Relaxed surfaces of Ba4Ca8F3H21 (P321)

Miller indices refer to the conventional cell with roughly a = 6.1 Å, c = 16.0 Å. A slab's termination, or an adsorbate's site, needn't be the most stable one. Unless it was free, the lattice is the bulk crystal's, which may come from another functional.

A (10-10) slab (8 Ba, 16 Ca, 6 F and 42 H atoms), relaxed in r2SCAN:
72
Lattice="6.128 0 0 0 15.9682 0 0 0 25.85" pbc="T T F"
H 5.115 5.912 7.999
H 5.081 9.895 7.979
H 4.972 13.877 7.959
H 5.16 1.845 8.142
H 2.06 3.962 8.649
H 2.011 7.948 8.602
Ca 5.978 7.917 8.603
H 2.038 11.931 8.574
Ca 5.975 11.889 8.6
Ca 6.014 3.935 8.674
Ca 5.959 15.741 8.658
F 1.949 0.004 8.878
Ba 3.048 6.009 10.137
Ba 3.036 9.919 10.099
H 0.357 13.653 10.141
Ba 3.042 2.06 10.222
Ba 2.991 13.872 10.164
H 4.66 4.052 10.336
H 4.692 7.969 10.344
H 4.633 11.907 10.304
H 0.333 6.03 10.39
H 0.311 9.946 10.371
F 4.789 0.01 10.526
H 0.407 2.373 10.527
H 2.145 11.841 11.589
H 2.206 4.106 11.681
H 2.174 7.976 11.653
F 2.093 0.035 11.859
Ca 6.08 4.265 12.136
Ca 6.093 8.046 12.103
Ca 6.075 11.905 12.057
Ca 6.125 0.792 12.162
H 4.462 2.413 12.515
H 4.326 9.896 12.544
H 4.335 6.068 12.573
H 4.156 13.504 12.555
H 1.092 2.465 13.295
H 1.262 6.072 13.306
H 1.271 9.9 13.277
H 1.398 13.556 13.335
Ca 3.029 7.922 13.747
Ca 3.016 11.703 13.714
Ca 3.061 15.176 13.688
Ca 3.011 4.064 13.793
F 5.157 15.933 13.991
H 5.238 7.992 14.197
H 5.27 11.862 14.169
H 5.209 4.128 14.261
H 3.471 13.596 15.323
F 1.725 15.958 15.324
H 1.569 4.061 15.546
H 3.375 6.023 15.479
H 1.628 7.999 15.506
H 3.397 9.938 15.46
H 1.596 11.917 15.514
Ba 6.106 13.908 15.628
Ba 6.055 2.096 15.686
H 3.421 2.315 15.709
Ba 6.112 9.959 15.713
Ba 6.1 6.049 15.751
F 5.013 15.964 16.972
Ca 2.895 0.228 17.192
Ca 2.911 4.079 17.25
H 5.075 8.02 17.248
Ca 2.914 8.052 17.247
Ca 2.95 12.033 17.176
H 5.124 12.006 17.201
H 5.102 4.037 17.276
H 2.096 14.123 17.708
H 1.908 2.091 17.891
H 2.017 6.073 17.871
H 2.051 10.056 17.851

A (0001) slab (4 Ba, 8 Ca, 3 F and 21 H atoms), relaxed in r2SCAN with the first 14 atoms held:
36
Lattice="6.128 0 0 -3.064 5.307 0 0 0 30.3638" pbc="T T F"
H 1.667 0.028 12.668
H 5.27 1.429 12.668
Ca 3.064 1.769 12.652
H 2.255 3.849 12.668
Ca 0 3.538 12.792
Ba 0 0 14.634
H 1.36 2.358 14.644
H -1.702 2.95 14.644
H 0.342 5.306 14.644
Ca 3.064 1.769 16.541
H 1.703 0 16.581
H -0.852 1.475 16.581
Ca 0 3.538 16.622
H 2.212 3.832 16.581
F -0.959 1.683 8.504
F 2.086 3.635 8.504
F -1.127 5.296 8.504
Ca 3.064 1.769 9.09
Ca 0 3.538 9.15
Ba 0 0 10.641
H 3.468 0.023 10.686
H 1.35 2.292 10.686
H 4.374 2.992 10.686
H 3.431 0.004 18.233
H 1.352 2.333 18.233
H 4.408 2.969 18.233
Ba 0 0 18.537
H -0.822 1.425 20.489
H 2.241 3.883 20.489
H -1.419 5.306 20.489
Ca 3.064 1.769 20.695
Ca 0 3.538 20.71
H 3.544 0.002 22.119
H 1.294 2.236 22.119
H 4.354 3.068 22.119
Ba 0 0 22.458

A (11-20) slab (16 Ba, 32 Ca, 12 F and 84 H atoms), relaxed in r2SCAN with the first 52 atoms held:
144
Lattice="10.614 0 0 0 15.9682 0 0 0 27.854" pbc="T T F"
Ca 3.538 0.697 12.361
Ba 0 2.102 12.361
Ca 7.076 4.055 12.361
Ca 3.538 4.195 12.361
Ba 0 6.037 12.361
Ca 7.076 7.944 12.361
Ca 3.538 8.025 12.361
Ba 0 9.931 12.361
Ca 7.076 11.773 12.361
Ca 3.538 11.914 12.361
Ba 0 13.866 12.361
Ca 7.076 15.271 12.361
H 5.306 6.046 12.703
H 5.308 9.922 12.703
H 5.142 2.348 12.782
H 5.472 13.621 12.782
H 2.371 2.348 13.539
H 8.243 13.621 13.539
H 2.358 6.046 13.721
H 8.257 6.046 13.723
H 2.357 9.922 13.723
H 8.256 9.922 13.721
H 8.408 2.348 13.826
H 2.206 13.621 13.826
H 0.028 4.071 14.028
H 10.586 11.897 14.028
H 0 7.984 14.064
F 0 0 14.196
F 3.718 0 14.508
F 6.896 0 14.508
H 3.849 4.071 14.617
H 6.736 4.071 14.567
H 3.832 7.984 14.574
H 6.782 7.984 14.574
H 3.878 11.897 14.567
H 6.765 11.897 14.617
Ca 8.845 0.697 15.425
Ba 5.307 2.102 15.425
Ca 1.769 4.055 15.425
Ca 8.845 4.195 15.425
Ba 5.307 6.037 15.425
Ca 1.769 7.944 15.425
Ca 8.845 8.025 15.425
Ba 5.307 9.931 15.425
Ca 1.769 11.773 15.425
Ca 8.845 11.914 15.425
Ba 5.307 13.866 15.425
Ca 1.769 15.271 15.425
H 10.449 2.348 15.846
H -0.001 6.046 15.767
H 0.001 9.922 15.767
H 0.165 13.621 15.846
H 10.544 4.114 7.952
H 0 7.984 7.982
H 0.07 11.854 7.952
F 0 0 8.323
H 6.912 4.021 8.303
H 3.702 11.947 8.303
H 3.605 3.991 8.388
H 3.645 7.994 8.354
H 6.969 7.974 8.354
H 7.009 11.977 8.388
F 6.929 0.068 8.656
F 3.685 15.9 8.656
Ba 5.282 6.016 9.077
Ba 5.332 9.952 9.077
Ba 5.252 2.058 9.203
Ba 5.362 13.91 9.203
Ca 8.888 0.721 9.332
Ca 1.599 4.017 9.339
Ca 1.67 7.909 9.33
Ca 8.944 8.059 9.33
Ca 9.015 11.951 9.339
Ca 1.726 15.247 9.332
Ca 8.884 4.27 9.361
Ca 1.73 11.698 9.361
H 10.365 2.451 9.828
H 10.595 6.061 9.766
H 0.019 9.907 9.766
H 0.249 13.517 9.828
H 7.677 2.411 10.398
H 2.937 13.558 10.398
H 2.897 6.016 10.513
H 7.678 6.067 10.522
H 2.936 9.901 10.522
H 7.717 9.953 10.513
H 3.076 2.34 10.769
H 7.538 13.628 10.769
H 5.334 4.11 10.882
H 5.307 7.984 10.881
H 5.28 11.858 10.882
F 5.307 0 11.166
F 9.03 0.014 11.465
H 1.421 4.075 11.549
H 1.485 7.981 11.546
H 9.129 7.987 11.546
H 9.193 11.894 11.549
F 1.584 15.954 11.465
H 9.144 4.088 11.599
H 1.47 11.881 11.599
H 7.72 2.36 16.553
H 2.894 13.608 16.553
H 2.876 5.957 16.678
H 7.746 6.159 16.663
H 2.868 9.81 16.663
H 7.738 10.012 16.678
H 3.087 2.365 16.886
H 7.527 13.603 16.886
H 5.329 4.066 17.105
H 5.307 7.984 17.143
H 5.285 11.902 17.105
F 5.307 0 17.43
F 1.469 0.105 17.509
F 9.145 15.863 17.509
H 1.256 4.055 17.652
H 1.389 7.959 17.655
H 9.225 8.009 17.655
H 9.359 11.913 17.652
H 9.099 4.059 17.774
H 1.515 11.91 17.774
Ba 10.438 2.051 18.439
Ba 0.176 13.917 18.439
Ca 3.435 4.262 18.487
Ba 10.539 6.035 18.494
Ca 7.09 7.898 18.519
Ca 3.524 8.07 18.519
Ba 0.075 9.933 18.494
Ca 7.179 11.706 18.487
Ca 3.452 0.697 18.581
Ca 6.954 3.931 18.588
Ca 3.66 12.037 18.588
Ca 7.162 15.271 18.581
H 5.222 6.071 18.861
H 5.392 9.898 18.861
H 4.928 2.582 19.117
H 5.686 13.386 19.117
H 7.894 1.678 19.386
H 2.72 14.29 19.386
H 2.178 2.278 19.546
H 8.041 5.927 19.505
H 2.408 6.169 19.481
H 8.206 9.799 19.481
H 2.573 10.041 19.505
H 8.436 13.69 19.546

A (11-21) slab (16 Ba, 32 Ca, 12 F and 84 H atoms), relaxed in r2SCAN with the first 65 atoms held:
144
Lattice="10.614 0 0 5.307 16.2595 0 0 0 29.6795" pbc="T T F"
Ca 8.845 0.107 12.169
H 10.614 7.52 12.205
H 8.256 9.488 12.234
H 12.971 9.488 12.235
Ba 5.307 1.487 12.433
H 3.832 7.424 12.706
H 6.782 7.424 12.706
Ca 1.769 3.405 12.802
Ca 8.845 3.542 12.828
H 8.243 13.155 12.752
H 10.449 1.649 12.893
H 10.586 11.37 12.907
H 12.82 13.101 13.033
Ba 5.307 5.352 13.175
H 3.878 11.269 13.437
H 10.613 5.296 13.513
Ca 12.383 7.224 13.534
Ca 8.845 7.304 13.55
H 6.765 11.259 13.485
H 7.679 1.506 13.637
F 10.614 15.336 13.84
H 3.101 1.452 13.918
Ba 5.307 9.176 13.909
F 6.896 15.278 14.145
F 14.332 15.278 14.145
H 10.615 9.102 14.243
Ca 12.383 10.985 14.256
Ca 8.845 11.123 14.282
H 5.335 3.106 14.441
H 2.95 5.104 14.514
H 7.665 5.104 14.513
Ba 5.307 13.041 14.65
Ca 12.383 14.42 14.915
H 1.429 3.005 14.971
H 9.156 2.996 15.019
H 10.779 12.72 15.018
H 5.307 6.943 15.215
H 2.949 8.91 15.243
H 7.664 8.91 15.245
Ca 8.845 15.79 15.178
Ba 10.614 0.909 15.443
H 9.139 6.847 15.715
H 12.089 6.847 15.715
Ca 7.076 2.827 15.811
Ca 3.538 2.965 15.837
H 13.55 12.577 15.761
H 5.142 1.071 15.903
H 5.279 10.793 15.916
H 7.513 12.523 16.043
Ba 10.614 4.774 16.184
H 9.185 10.691 16.446
H 5.306 4.719 16.522
Ca 7.076 6.646 16.543
H 12.072 10.682 16.494
H 2.371 0.929 16.646
Ca 3.538 6.726 16.559
F 5.307 14.759 16.849
H 8.408 0.875 16.927
Ba 10.614 8.598 16.918
F 9.025 14.7 17.155
F 12.203 14.7 17.155
H 5.308 8.525 17.252
Ca 7.076 10.408 17.265
Ca 3.538 10.545 17.292
H 10.643 2.529 17.451
H 2.812 2.19 8.329
H 5.543 4.261 8.516
H 9.152 3.929 8.859
H 1.62 4.264 9.197
H 5.203 8.134 9.201
Ca 3.72 0.552 9.301
Ba 10.935 1.984 9.412
H 7.25 15.669 9.402
H 12.211 8.015 9.64
Ca 3.713 3.923 9.693
H 8.894 8.024 9.691
Ca 7.163 3.722 9.828
H 5.259 2.094 9.925
H 5.389 11.909 9.932
Ba 10.593 5.935 10.059
H 9.035 11.875 10.337
H 12.317 11.855 10.409
Ca 6.865 7.721 10.499
Ca 3.572 7.805 10.576
H 5.16 5.979 10.661
Ba 10.612 9.772 10.777
H 2.492 1.846 10.913
H 8.469 2.05 10.916
F 15.801 16.029 10.868
F 9.197 15.689 11.228
Ca 7.044 11.548 11.296
Ca 14.341 11.71 11.292
H 10.656 3.692 11.389
H 8.2 5.58 11.363
H 5.325 9.669 11.364
F 12.199 15.715 11.439
H 2.259 5.811 11.597
Ba 10.699 13.59 11.635
Ca 7.018 15.182 11.714
H 3.859 3.609 11.982
H 6.731 3.564 11.998
H 5.54 13.319 12.057
H 2.425 4.483 17.528
H 8.249 4.564 17.511
Ba 10.621 12.457 17.621
Ca 7.068 13.79 17.844
H 6.624 2.471 18.003
H 5.467 11.942 18.079
H 12.987 8.312 18.232
H 10.609 6.378 18.252
Ba 5.539 0.159 18.401
H 8.113 8.542 18.358
H 3.822 2.19 18.488
H 3.949 6.29 18.737
H 6.743 6.268 18.733
Ca 14.589 15.368 18.705
Ca 8.797 2.489 18.838
H 8.11 11.918 18.799
Ca 1.634 2.585 18.9
H 10.623 10.144 18.965
H 12.78 11.685 19.101
Ba 5.255 4.189 19.228
H 10.55 1.003 19.347
H 4.056 10.066 19.491
H 7.801 0.57 19.604
H 10.575 4.21 19.556
Ca 8.853 5.959 19.589
Ca 12.433 6.15 19.588
F 5.861 14.347 19.581
F 10.717 14.116 19.792
Ba 5.454 8.015 20.002
H 7.737 4.066 20.225
H 2.745 4.136 20.263
H 10.745 7.847 20.344
Ca 12.477 9.614 20.275
Ca 9.011 9.573 20.363
F 13.834 13.986 20.365
Ba 5.099 12.116 20.602
H 6.839 10.158 20.694
H 7.952 7.572 20.931
H 2.955 7.676 20.922
Ca 12.048 12.835 20.919
H 10.719 10.946 21.326
H 13.49 11.29 21.696
